Relaxed structures from a DFT study of gaseous SnMe(NH2)2; name: diamido(methyl)tin

They can include metastable forms and fragments. An ion may have rearranged or come apart. Learned potentials proposed many of the starting structures.

The neutral form of SnMe(NH2)2 (1 C, 7 H, 2 N and 1 Sn atoms, doublet), relaxed in ωB97X-D3(BJ):
11
pbc="F F F"
Sn 0.233 -0.627 0.413
C -0.451 -0.701 -1.63
H -0.676 0.325 -1.928
H 0.331 -1.104 -2.273
H -1.345 -1.318 -1.717
N 1.819 0.659 0.475
H 1.779 1.308 1.253
H 2.737 0.231 0.471
N -1.187 0.473 1.379
H -2.145 0.216 1.172
H -1.095 0.536 2.385

The cation of SnMe(NH2)2 (1 C, 7 H, 2 N and 1 Sn atoms, charge +1, singlet), relaxed in ωB97X-D3(BJ):
11
pbc="F F F"
Sn 0.036 0.054 0.145
C -0.423 -0.708 -1.749
H -0.726 0.122 -2.388
H 0.462 -1.192 -2.158
H -1.24 -1.421 -1.651
N 1.819 0.537 0.705
H 2.035 0.91 1.617
H 2.628 0.442 0.111
N -1.278 0.361 1.526
H -2.259 0.164 1.407
H -1.053 0.733 2.436

The anion of SnMe(NH2)2 (1 C, 7 H, 2 N and 1 Sn atoms, charge -1, singlet), relaxed in ωB97X-D3(BJ):
11
pbc="F F F"
Sn 0.946 0.366 0.745
C 0.614 -1.548 -0.313
H -0.328 -1.5 -0.874
H 0.55 -2.38 0.396
H 1.426 -1.748 -1.02
N -1.031 0.299 1.572
H -1.732 0.184 0.843
H -1.261 1.165 2.049
N 0.588 1.475 -1.053
H -0.3 1.215 -1.477
H 0.529 2.472 -0.869
